Relaxed structures from a DFT study of these cases:
- off-center F on Al's site in NiAl (Pm-3m)
- interstitial F in NiAl (Pm-3m)
- off-center F on Ni's site in NiAl (Pm-3m)

They can include metastable forms and reference structures, such as a clean host or a free molecule. Learned potentials proposed many of the starting structures, and made any amorphous part.

A periodic cell (Al108FNi108), relaxed in r2SCAN:
217
Lattice="8.5921 8.5921 8.5921 -8.5921 8.5921 -8.5921 -8.5921 -8.5921 8.5921" pbc="T T T"
Ni -5.759 8.578 -5.739
Ni -8.592 8.348 -5.452
Al -4.304 7.161 -4.3
Al -4.313 10.019 -4.298
Al -10.069 7.091 -4.237
Al -7.115 7.091 -4.237
Ni -8.592 2.852 -2.85
Ni -5.73 8.595 -2.854
Ni -2.874 8.6 -2.872
Ni -2.872 11.445 -2.87
Ni -11.472 5.705 -2.847
Ni -8.592 5.687 -2.829
Ni -5.713 5.705 -2.847
Ni -8.592 8.569 -2.837
Al -10.032 1.43 -1.422
Al -7.152 1.43 -1.422
Al -10.031 4.281 -1.419
Al -7.154 4.281 -1.419
Al -4.296 4.307 -1.442
Al -10.027 7.146 -1.419
Al -7.157 7.146 -1.419
Al -4.299 7.165 -1.432
Al -4.3 10.022 -1.43
Al -4.302 12.878 -1.432
Ni -2.861 2.913 -0.062
Ni -11.475 0 0.005
Ni -8.592 0.008 0.01
Ni -5.709 0 0.005
Ni -11.474 2.865 -0.002
Ni -8.592 2.856 0.008
Ni -5.711 2.865 -0.002
Ni -8.592 5.712 0.008
Ni -5.723 5.726 0.007
Ni -2.865 5.745 -0.003
Ni -8.592 8.587 -0.011
Ni -5.733 8.592 0.001
Ni -2.869 8.595 -0.001
Ni -2.867 11.447 -0.002
Ni -2.88 14.284 -0.003
Al -10.03 -1.427 1.432
Al -7.154 -1.427 1.432
F 0 0.949 1.432
Al -12.867 1.438 1.432
Al -10.032 1.433 1.432
Al -7.152 1.433 1.432
Al -4.317 1.438 1.432
Al -15.514 1.565 1.432
Al -1.67 1.565 1.432
Al -10.032 4.287 1.432
Al -7.152 4.287 1.432
Al -4.282 4.301 1.432
Al -1.42 4.333 1.432
Al 1.42 4.333 1.432
Al -10.021 7.157 1.432
Al -7.163 7.157 1.432
Al -4.299 7.166 1.432
Al -1.436 7.174 1.432
Al -4.301 10.022 1.432
Al -1.43 10.021 1.432
Al 1.43 10.021 1.432
Al -4.304 12.872 1.432
Al -1.431 12.87 1.432
Al 1.431 12.87 1.432
Al -1.441 15.687 1.432
Ni -8.592 -2.854 2.858
Ni -11.475 0 2.86
Ni -8.592 0.008 2.854
Ni -5.709 0 2.86
Ni -2.833 -0.014 2.853
Ni -11.474 2.865 2.866
Ni -8.592 2.856 2.856
Ni -5.711 2.865 2.866
Ni -2.861 2.913 2.926
Ni 2.861 2.913 2.926
Ni -8.592 5.712 2.856
Ni -5.723 5.726 2.857
Ni -2.865 5.745 2.867
Ni 2.865 5.745 2.867
Ni 0 5.776 2.884
Ni -8.592 8.587 2.875
Ni -5.733 8.592 2.863
Ni -2.869 8.595 2.865
Ni 0 8.583 2.87
Ni -2.867 11.447 2.867
Ni 2.867 11.447 2.867
Ni 0 11.456 2.869
Ni -2.88 14.284 2.867
Ni 0 14.293 2.887
Ni 0 3.052 2.982
Al -10.026 -4.284 4.284
Al -7.158 -4.284 4.284
Al -10.03 -1.419 4.281
Al -7.154 -1.419 4.281
Al -4.288 -1.431 4.292
Al -10.032 1.43 4.286
Al -7.152 1.43 4.286
Al -4.279 1.427 4.294
Al -1.411 1.437 4.307
Al 1.411 1.437 4.307
Al -10.031 4.281 4.283
Al -7.154 4.281 4.283
Al -4.296 4.307 4.306
Al -1.446 4.349 4.34
Al 1.446 4.349 4.34
Al 4.296 4.307 4.306
Al -10.027 7.146 4.283
Al -7.157 7.146 4.283
Al -4.299 7.165 4.296
Al -1.439 7.179 4.311
Al 1.439 7.179 4.311
Al -4.3 10.022 4.294
Al -1.433 10.021 4.3
Al 1.433 10.021 4.3
Al -4.302 12.878 4.296
Al -1.436 12.866 4.308
Al 1.436 12.866 4.308
Ni -8.592 -5.699 5.711
Ni -11.466 -2.843 5.709
Ni -8.592 -2.831 5.699
Ni -5.718 -2.843 5.709
Ni -8.592 0.008 5.712
Ni -5.719 0.007 5.72
Ni -2.862 0.003 5.738
Ni -8.592 2.852 5.714
Ni -5.72 2.853 5.722
Ni -2.857 2.863 5.738
Ni 0 2.893 5.745
Ni 2.857 2.863 5.738
Ni -11.472 5.705 5.711
Ni -8.592 5.687 5.693
Ni -5.713 5.705 5.711
Ni -2.874 5.749 5.748
Ni 2.874 5.749 5.748
Ni -8.592 8.569 5.701
Ni -5.73 8.595 5.718
Ni -2.874 8.6 5.736
Ni 0 8.6 5.744
Ni 2.874 8.6 5.736
Ni -2.872 11.445 5.734
Ni 2.872 11.445 5.734
Ni 0 5.761 5.757
Al -10.038 -4.243 7.116
Al -7.146 -4.243 7.116
Al -10.031 -1.413 7.145
Al -7.153 -1.413 7.145
Al -10.028 4.274 7.148
Al -7.156 4.274 7.148
Al -10.069 7.091 7.101
Al -7.115 7.091 7.101
Al -4.296 -4.285 7.15
Al -4.293 -1.427 7.16
Al -10.025 1.429 7.156
Al -7.16 1.429 7.156
Al -4.292 1.43 7.162
Al -1.426 1.431 7.161
Al 1.426 1.431 7.161
Al -4.29 4.286 7.16
Al -1.434 4.308 7.173
Al 1.434 4.308 7.173
Al -4.304 7.161 7.164
Al -1.438 7.173 7.175
Al 1.438 7.173 7.175
Al 4.304 7.161 7.164
Al -4.313 10.019 7.162
Al 4.313 10.019 7.162
Ni -8.592 8.348 8.316
Ni -5.731 -5.679 8.53
Ni -8.592 -5.54 8.475
Ni -2.869 -2.867 8.599
Ni -8.592 -2.816 8.572
Ni -5.727 -2.847 8.589
Ni -8.592 -0.01 8.586
Ni -5.723 0.002 8.591
Ni -2.859 0 8.593
Ni -8.592 2.864 8.587
Ni -5.725 2.855 8.59
Ni -2.857 2.859 8.59
Ni 0 2.868 8.586
Ni 2.857 2.859 8.59
Ni -8.592 5.701 8.57
Ni -5.712 5.692 8.59
Ni -2.87 5.729 8.597
Ni 0 5.738 8.598
Ni 2.87 5.729 8.597
Ni -5.759 8.578 8.604
Ni 5.759 8.578 8.604
Al -4.31 -4.292 10.024
Al -7.156 -1.418 10.024
Al -4.293 -1.427 10.024
Al -4.291 1.43 10.024
Al -1.425 1.43 10.024
Al 1.425 1.43 10.024
Al -4.288 4.28 10.024
Al -1.431 4.298 10.024
Al 1.431 4.298 10.024
Al -7.151 7.095 10.024
Al -4.307 7.154 10.024
Al 4.307 7.154 10.024
Ni -2.869 -2.867 11.449
Ni -5.723 0.002 11.457
Ni -2.859 0 11.455
Ni -2.857 2.859 11.459
Ni 0 2.868 11.462
Ni 2.857 2.859 11.459
Ni -5.712 5.692 11.459
Ni -2.87 5.729 11.452
Ni 2.87 5.729 11.452
Al -4.293 -1.427 12.888
Al -4.292 1.43 12.887
Al -1.426 1.431 12.887
Al 1.426 1.431 12.887
Al -4.29 4.286 12.888
Ni -2.862 0.003 14.311
Ni -2.857 2.863 14.31
Ni 2.857 2.863 14.31
Al -1.411 1.437 15.742
Al 1.411 1.437 15.742

A periodic cell (Al108FNi107), relaxed in r2SCAN:
216
Lattice="8.5921 8.5921 8.5921 -8.5921 8.5921 -8.5921 -8.5921 -8.5921 8.5921" pbc="T T T"
Ni -8.602 5.741 -5.737
Al -10.026 4.296 -4.296
Al -7.154 7.15 -4.288
Ni -11.456 2.864 -2.861
Ni -8.59 2.865 -2.864
Ni -5.733 2.865 -2.866
Ni -8.593 5.724 -2.862
Ni -5.727 5.727 -2.862
Ni -2.876 5.741 -2.875
Ni -5.729 8.594 -2.872
Ni -2.869 8.596 -2.869
Ni -2.87 11.451 -2.868
Al -1.461 4.331 -1.455
Al -12.878 1.432 -1.43
Al -10.018 1.433 -1.434
Al -7.16 1.43 -1.429
Al -4.305 1.436 -1.438
Al -10.024 4.297 -1.432
Al -7.159 4.295 -1.431
Al -4.298 4.297 -1.429
Al -7.161 7.162 -1.431
Al -4.303 7.166 -1.436
Al -1.441 7.172 -1.437
Al -4.3 10.026 -1.436
Al -1.433 10.024 -1.431
Al -1.438 12.884 -1.436
Ni -5.712 -0.001 0
Ni -2.894 0.004 0
Ni -11.451 2.866 0
Ni -8.595 2.868 0
Ni -5.724 2.865 0
Ni -2.84 2.854 0
Ni -0.078 3.054 0
Ni -8.59 5.725 0
Ni -5.729 5.731 0
Ni -2.877 5.743 0
Ni -0.01 5.76 0
Ni -5.728 8.596 0
Ni -2.875 8.595 0
Ni -0.002 8.583 0
Ni -2.869 11.455 0
Ni -0.001 11.472 0
Al -1.409 -1.409 1.412
Al -12.878 1.432 1.43
Al -10.018 1.433 1.434
Al -7.16 1.43 1.429
Al -4.305 1.436 1.438
Al -1.467 1.435 1.446
Al 1.427 1.427 1.441
Al -10.024 4.297 1.432
Al -7.159 4.295 1.431
Al -4.298 4.297 1.429
Al -7.161 7.162 1.431
Al -4.303 7.166 1.436
Al -1.441 7.172 1.437
Al 1.433 7.166 1.434
Al -4.3 10.026 1.436
Al -1.433 10.024 1.431
Al 1.43 10.024 1.429
Al -1.438 12.884 1.436
Al 1.436 12.879 1.438
Al 1.435 15.718 1.446
Al -1.461 4.331 1.455
Ni -14.355 -0.01 2.816
Ni -0.01 2.829 2.816
Ni -11.443 -2.876 2.875
Ni -8.588 -2.869 2.869
Ni -5.733 -2.87 2.868
Ni -11.447 0.001 2.865
Ni -8.591 0.001 2.868
Ni -5.73 -0.003 2.865
Ni -2.851 -0.01 2.856
Ni -0.011 -0.011 2.942
Ni -11.456 2.864 2.861
Ni -8.59 2.865 2.864
Ni -5.733 2.865 2.866
Ni -2.884 2.872 2.878
Ni -8.593 5.724 2.862
Ni -5.727 5.727 2.862
Ni -2.876 5.741 2.875
Ni 0.001 5.737 2.865
Ni -5.729 8.594 2.872
Ni -2.869 8.596 2.869
Ni 0.001 8.593 2.868
Ni 2.865 8.594 2.864
Ni -2.87 11.451 2.868
Ni -0.003 11.455 2.865
Ni 2.865 11.452 2.866
Ni 2.872 14.3 2.878
Al -10.017 -4.302 4.305
Al -7.166 -4.304 4.309
Al -4.294 -4.294 4.296
Al -12.894 -1.425 4.287
Al -10.023 -1.431 4.296
Al -7.158 -1.433 4.296
Al -4.296 -1.434 4.296
Al -1.444 -1.444 4.31
Al -12.896 1.426 4.283
Al -10.025 1.434 4.296
Al -7.16 1.432 4.296
Al -4.296 1.426 4.294
Al -1.442 1.438 4.305
Al 1.436 1.436 4.295
Al -10.026 4.296 4.297
Al -7.166 4.296 4.298
Al -4.298 4.294 4.296
Al -1.425 4.29 4.287
Al 1.426 4.288 4.283
Al -7.154 7.15 4.288
Al -4.302 7.167 4.305
Al -1.431 7.161 4.296
Al 1.434 7.159 4.296
Al 4.296 7.158 4.296
Al -4.304 10.018 4.309
Al -1.433 10.026 4.296
Al 1.432 10.024 4.296
Al 4.296 10.018 4.298
Al 1.426 12.888 4.294
Al 4.294 12.886 4.296
Ni -5.72 -5.72 5.73
Ni -8.591 -2.855 5.727
Ni -5.728 -2.864 5.732
Ni -2.869 -2.869 5.738
Ni -8.592 0.001 5.724
Ni -5.728 0.002 5.728
Ni -2.869 0 5.73
Ni 0.001 0.001 5.715
Ni -8.595 2.863 5.727
Ni -5.727 2.859 5.726
Ni -2.865 2.865 5.73
Ni 0.002 2.863 5.721
Ni 2.865 2.865 5.723
Ni -8.602 5.741 5.737
Ni -5.72 5.708 5.714
Ni -2.851 5.716 5.717
Ni 0.004 5.723 5.723
Ni 2.859 5.722 5.724
Ni 5.731 5.731 5.733
Ni -2.855 8.593 5.727
Ni 0.001 8.593 5.724
Ni 2.863 8.589 5.727
Ni 5.708 11.464 5.714
Ni -8.602 -5.763 5.777
Ni -5.763 8.582 5.777
Al -7.157 7.126 7.146
Al -4.261 7.131 7.137
Al 7.126 10.027 7.146
Al -7.16 -4.286 7.162
Al -4.3 -4.3 7.169
Al -7.159 -1.426 7.158
Al -4.296 -1.432 7.16
Al -1.43 -1.43 7.162
Al -7.162 1.432 7.163
Al -4.297 1.433 7.161
Al -1.43 1.431 7.161
Al 1.432 1.432 7.158
Al -7.156 4.287 7.154
Al -4.296 4.294 7.163
Al -1.426 4.289 7.156
Al 1.434 4.292 7.156
Al 4.299 4.299 7.161
Al -1.42 7.151 7.155
Al 1.432 7.159 7.161
Al 4.292 7.154 7.156
F -8.062 -8.062 8.592
Ni -5.757 -5.757 8.592
Ni -5.726 -2.859 8.592
Ni -2.86 -2.86 8.592
Ni -5.724 -0.003 8.592
Ni -2.867 0.002 8.592
Ni 0.003 0.003 8.592
Ni -5.728 2.868 8.592
Ni -2.861 2.863 8.592
Ni 0.004 2.864 8.592
Ni 2.865 2.865 8.592
Ni -8.588 5.698 8.592
Ni -2.849 5.715 8.592
Ni 0.003 5.717 8.592
Ni 2.863 5.724 8.592
Ni 5.744 5.744 8.592
Ni -5.738 5.752 8.592
Ni -5.538 8.514 8.592
Ni -2.832 8.582 8.592
Ni -0.009 8.59 8.592
Al -7.16 -4.286 10.022
Al -4.3 -4.3 10.015
Al -4.296 -1.432 10.024
Al -1.43 -1.43 10.022
Al -4.297 1.433 10.023
Al -1.43 1.431 10.024
Al 1.432 1.432 10.026
Al -4.296 4.294 10.021
Al -1.426 4.289 10.028
Al 1.434 4.292 10.028
Al 4.299 4.299 10.023
Al -4.261 7.131 10.047
Al -1.42 7.151 10.029
Al 1.432 7.159 10.023
Al 4.292 7.154 10.028
Ni -2.869 -2.869 11.447
Ni -5.72 -5.72 11.454
Ni -5.728 -2.864 11.453
Ni -2.869 0 11.454
Ni 0.001 0.001 11.469
Ni -2.865 2.865 11.454
Ni 0.002 2.863 11.464
Ni 2.865 2.865 11.461
Ni 5.731 5.731 11.452
Al -4.294 -4.294 12.888
Al -1.444 -1.444 12.874
Al -1.442 1.438 12.88
Al 1.436 1.436 12.889
Ni -0.011 -0.011 14.242
Ni -2.851 -0.01 14.329
Al 1.427 1.427 15.743
Al -1.409 -1.409 15.773

A periodic cell (Al107FNi108), relaxed in r2SCAN:
216
Lattice="8.5921 8.5921 8.5921 -8.5921 8.5921 -8.5921 -8.5921 -8.5921 8.5921" pbc="T T T"
Al -7.16 7.263 -7.16
Ni -8.578 5.766 -5.742
Ni -5.742 5.766 -5.742
Ni -5.713 8.635 -5.713
Ni -5.572 11.47 -5.572
Al -10.007 4.312 -4.314
Al -7.16 4.314 -4.309
Al -4.314 4.312 -4.314
Al -7.16 7.198 -4.306
Al -4.305 7.184 -4.305
Al -4.257 10.015 -4.257
Al -4.253 12.901 -4.253
Ni -11.437 5.743 -2.883
Ni -8.583 5.748 -2.877
Ni -5.737 5.748 -2.877
Ni -2.883 5.743 -2.883
Ni -5.726 8.602 -2.85
Ni -2.849 8.585 -2.849
Ni -5.712 11.456 -2.837
Ni -2.832 11.457 -2.832
Ni -2.845 14.335 -2.845
Al -12.845 4.309 -1.475
Al -1.475 4.309 -1.475
Al -10.007 4.302 -1.448
Al -7.16 4.302 -1.443
Al -4.313 4.302 -1.448
Al -1.43 7.145 -1.43
Al -7.16 7.168 -1.43
Al -4.299 7.163 -1.43
Al -4.28 10.024 -1.416
Al -1.415 10.017 -1.415
Al -4.28 12.894 -1.415
Al -1.414 12.904 -1.414
Ni -14.164 2.878 -0.156
Ni -0.156 2.878 -0.156
Ni -14.305 0.043 -0.015
Ni -11.442 0.01 -0.002
Ni -8.589 0.004 -0.003
Ni -5.731 0.004 -0.003
Ni -2.878 0.01 -0.002
Ni -0.015 0.043 -0.015
Ni -11.43 2.864 -0.016
Ni -8.592 2.867 -0.009
Ni -5.728 2.867 -0.009
Ni -2.891 2.864 -0.016
Ni -11.44 5.723 -0.002
Ni -8.586 5.731 -0.002
Ni -5.734 5.731 -0.002
Ni -2.88 5.723 -0.002
Ni -0.005 5.675 -0.005
Ni -5.725 8.596 0.003
Ni -2.854 8.581 0.007
Ni 0.006 8.559 0.006
Ni -5.719 11.459 0
Ni -2.844 11.459 0.011
Ni 0.012 11.464 0.012
Ni 0.014 14.358 0.014
Al -12.898 -1.394 1.432
Al -10.022 -1.424 1.432
Al -7.16 -1.427 1.432
Al -4.298 -1.424 1.432
Al -1.422 -1.394 1.432
Al -12.88 1.445 1.432
Al -10.014 1.438 1.432
Al -7.16 1.438 1.432
Al -4.306 1.438 1.432
Al -1.44 1.445 1.432
F 1.432 2.55 1.432
Al -12.861 4.28 1.432
Al -10.012 4.295 1.432
Al -7.16 4.294 1.432
Al -4.308 4.295 1.432
Al -1.459 4.28 1.432
Al 1.432 4.34 1.432
Al -1.43 7.133 1.432
Al 1.432 7.135 1.432
Al -10.021 7.159 1.432
Al -7.16 7.165 1.432
Al -4.299 7.159 1.432
Al -4.287 10.025 1.432
Al -1.417 10.014 1.432
Al 1.432 10.011 1.432
Al -4.286 12.894 1.432
Al -1.419 12.906 1.432
Al 1.432 12.912 1.432
Ni -11.469 -2.844 2.855
Ni -2.851 -2.844 2.855
Ni -11.442 0.01 2.866
Ni -8.589 0.004 2.867
Ni -5.731 0.004 2.867
Ni -2.878 0.01 2.866
Ni -0.015 0.043 2.879
Ni -11.43 2.864 2.88
Ni -8.592 2.867 2.873
Ni -5.728 2.867 2.873
Ni -2.891 2.864 2.88
Ni -11.44 5.723 2.866
Ni -8.586 5.731 2.866
Ni -5.734 5.731 2.866
Ni -2.88 5.723 2.866
Ni -0.005 5.675 2.869
Ni 2.869 5.675 2.869
Ni -5.725 8.596 2.861
Ni -2.854 8.581 2.857
Ni 0.006 8.559 2.858
Ni 2.858 8.559 2.858
Ni -5.719 11.459 2.864
Ni -2.844 11.459 2.853
Ni 0.012 11.464 2.853
Ni 2.853 11.464 2.853
Ni -0.156 2.878 3.02
Al -10.022 -1.429 4.294
Al -7.16 -1.433 4.293
Al -4.298 -1.429 4.294
Al -1.423 -1.408 4.287
Al -10.008 1.432 4.312
Al -7.16 1.433 4.306
Al -4.312 1.432 4.312
Al -1.471 1.422 4.335
Al 1.432 1.445 4.304
Al -10.007 4.302 4.312
Al -7.16 4.302 4.307
Al -4.313 4.302 4.312
Al -1.475 4.309 4.339
Al 1.432 4.28 4.324
Al -1.43 7.145 4.294
Al 1.432 7.133 4.294
Al 4.294 7.145 4.294
Al -7.16 7.168 4.294
Al -4.299 7.163 4.294
Al -4.28 10.024 4.28
Al -1.415 10.017 4.279
Al 1.432 10.014 4.281
Al 4.279 10.017 4.279
Al -4.28 12.894 4.279
Ni -8.594 -2.869 5.712
Ni -5.726 -2.869 5.712
Ni -8.585 -0.011 5.738
Ni -5.735 -0.011 5.738
Ni -2.879 -0.007 5.743
Ni -0.002 0.01 5.742
Ni -8.581 2.867 5.749
Ni -5.739 2.867 5.749
Ni -8.583 5.748 5.741
Ni -5.737 5.748 5.741
Ni -2.883 5.743 5.747
Ni -0.002 5.723 5.744
Ni 2.866 5.723 5.744
Ni -5.726 8.602 5.714
Ni -2.849 8.585 5.713
Ni 0.007 8.581 5.718
Ni 2.857 8.581 5.718
Ni 5.713 8.585 5.713
Ni -5.712 11.456 5.701
Ni -2.832 11.457 5.696
Ni 0.011 11.459 5.708
Ni 2.853 11.459 5.708
Ni 5.696 11.457 5.696
Ni -2.896 2.865 5.76
Ni -0.016 2.864 5.755
Al -7.16 -4.312 7.133
Al -4.257 10.015 7.121
Al -1.416 10.024 7.144
Al 4.28 10.024 7.144
Al 7.121 10.015 7.121
Al -7.16 -7.147 7.152
Al -7.16 -1.46 7.162
Al -4.298 -1.447 7.162
Al -1.43 -1.429 7.162
Al -7.16 1.422 7.176
Al -4.313 1.424 7.177
Al -1.448 1.432 7.176
Al 1.432 1.438 7.17
Al -7.16 4.314 7.173
Al -4.314 4.312 7.178
Al -1.448 4.302 7.177
Al 1.432 4.295 7.172
Al -7.16 7.198 7.17
Al -4.305 7.184 7.169
Al -1.43 7.163 7.163
Al 1.432 7.159 7.163
Al 4.294 7.163 7.163
Al 7.169 7.184 7.169
Al 1.432 10.025 7.151
Ni -5.724 -2.917 8.588
Ni -5.734 -0.033 8.598
Ni -2.874 -0.011 8.599
Ni -0.003 0.004 8.595
Ni -5.74 2.872 8.604
Ni -2.885 2.867 8.603
Ni -0.009 2.867 8.592
Ni -2.877 5.748 8.601
Ni -0.002 5.731 8.598
Ni 2.866 5.731 8.598
Ni 5.741 5.748 8.601
Ni -5.742 5.766 8.606
Al -4.298 -1.46 10.024
Al -4.312 1.422 10.024
Al -1.441 1.433 10.024
Al 1.432 1.438 10.024
Al -4.309 4.314 10.024
Al -1.443 4.302 10.024
Al 1.432 4.294 10.024
Ni -2.874 -0.011 11.449
Ni -2.885 2.867 11.445
Ni -0.003 0.004 11.453
Ni -0.009 2.867 11.456
Ni -0.002 5.731 11.45
Ni 2.866 5.731 11.45
Al -1.43 -1.429 12.886
Al -1.448 1.432 12.872
Al 1.432 1.438 12.878
Al -1.448 4.302 12.871
Al 1.432 4.295 12.876
Ni -0.002 0.01 14.306
Ni -0.016 2.864 14.294
